Relaxed surfaces of Sc3InN (Pm-3m)

Miller indices refer to the conventional cell with roughly a = 4.4 Å. A slab's termination, or an adsorbate's site, needn't be the most stable one. Unless it was free, the lattice is the bulk crystal's, which may come from another functional.

A (100) slab (2 In, 2 N and 6 Sc atoms), relaxed in r2SCAN with the first 5 atoms held:
10
Lattice="4.4547 0 0 0 4.4547 0 0 0 21.582" pbc="T T F"
Sc 2.227 0 6.138
Sc 0 2.227 6.138
N 2.227 2.227 6.243
In 0 0 8.427
Sc 2.227 2.227 8.427
Sc 2.227 0 10.694
Sc 0 2.227 10.694
N 2.227 2.227 10.668
In 0 0 12.796
Sc 2.227 2.227 12.891

A (100) slab with H2O added as an adsorbate (2 H, 4 In, 4 N, 1 O and 12 Sc atoms), relaxed in r2SCAN with the first 10 atoms held:
23
Lattice="4.4547 4.4547 0 -4.4547 4.4547 0 0 0 21.582" pbc="T T F"
Sc 0 2.227 6.138
Sc -2.227 4.455 6.138
Sc 2.227 4.455 6.138
Sc 0 6.682 6.138
N -2.227 2.227 6.243
N 2.227 2.227 6.243
In 0 0 8.427
Sc -2.227 2.227 8.427
Sc 2.227 2.227 8.427
In 0 4.455 8.427
N -2.227 2.227 10.666
Sc -0.003 2.227 10.692
N 2.227 2.227 10.664
Sc -2.228 4.451 10.696
Sc 2.227 4.458 10.696
Sc 0.005 6.682 10.701
In -0.009 4.45 12.795
In 4.445 4.46 12.795
Sc 2.216 2.227 12.885
Sc -2.2 2.227 12.973
H 1.119 5.911 15.205
O 1.712 6.682 15.153
H 1.119 7.453 15.205

A (100) slab with H2O added as an adsorbate (2 H, 4 In, 4 N, 1 O and 12 Sc atoms), relaxed in r2SCAN with the first 10 atoms held:
23
Lattice="4.4547 4.4547 0 -4.4547 4.4547 0 0 0 21.582" pbc="T T F"
Sc -2.227 2.227 6.217
Sc 2.227 2.227 6.217
In 0 0 6.316
In 0 4.455 6.316
N -2.227 2.227 8.427
Sc 0 2.227 8.427
N 2.227 2.227 8.427
Sc -2.227 4.455 8.427
Sc 2.227 4.455 8.427
Sc 0 6.682 8.427
Sc -2.226 2.246 10.675
In -4.452 4.455 10.702
In -0.001 4.455 10.702
Sc -2.225 6.664 10.678
N 2.219 6.685 12.846
Sc -0.002 2.235 12.936
N 2.219 2.228 12.857
Sc 0 6.676 12.936
Sc 2.236 4.457 12.968
Sc -2.22 4.45 13.097
H -3.601 4.556 15.141
O -2.624 4.497 15.317
H -2.369 5.324 15.745
